Relaxed structures: Hf2Ru6C

In Hf2Ru6C, a fraction x of the Hf atoms was replaced by Ti. Every composition used one cell of 9 atoms with 2 of these sites, and the atoms and the lattice relaxed.

Hf2Ru6C (Fm-3m), relaxed in PBEsol (GPAW):
{"group": "Fm-3m", "cell": {"a": 7.923}, "sites": [["C", "4a", 0, 0, 0], ["Hf", "8c", 0.25, 0.25, 0.25], ["Ru", "24e", 0, 0, 0.2571]]}

Hf2Ru6C (Fm-3m), relaxed in MS-B86bl (VASP):
{"group": "Fm-3m", "cell": {"a": 7.951}, "sites": [["C", "4a", 0, 0, 0], ["Hf", "8c", 0.25, 0.25, 0.25], ["Ru", "24e", 0, 0, 0.2571]]}

HfTiRu6C (F-43m), relaxed in PBEsol (GPAW):
{"group": "F-43m", "cell": {"a": 7.847}, "sites": [["C", "4a", 0, 0, 0], ["Hf", "4c", 0.25, 0.25, 0.25], ["Ru", "24f", 0, 0, 0.2583], ["Ti", "4d", 0.25, 0.25, 0.75]]}

HfTiRu6C (F-43m), relaxed in MS-B86bl (VASP):
{"group": "F-43m", "cell": {"a": 7.882}, "sites": [["C", "4a", 0, 0, 0], ["Hf", "4c", 0.25, 0.25, 0.25], ["Ru", "24f", 0, 0, 0.2582], ["Ti", "4d", 0.25, 0.25, 0.75]]}

Ti2Ru6C (Fm-3m), relaxed in PBEsol (GPAW):
{"group": "Fm-3m", "cell": {"a": 7.765}, "sites": [["C", "4a", 0, 0, 0], ["Ru", "24e", 0, 0, 0.2594], ["Ti", "8c", 0.25, 0.25, 0.25]]}

Ti2Ru6C (Fm-3m), relaxed in MS-B86bl (VASP):
{"group": "Fm-3m", "cell": {"a": 7.81}, "sites": [["C", "4a", 0, 0, 0], ["Ru", "24e", 0, 0, 0.2592], ["Ti", "8c", 0.25, 0.25, 0.25]]}
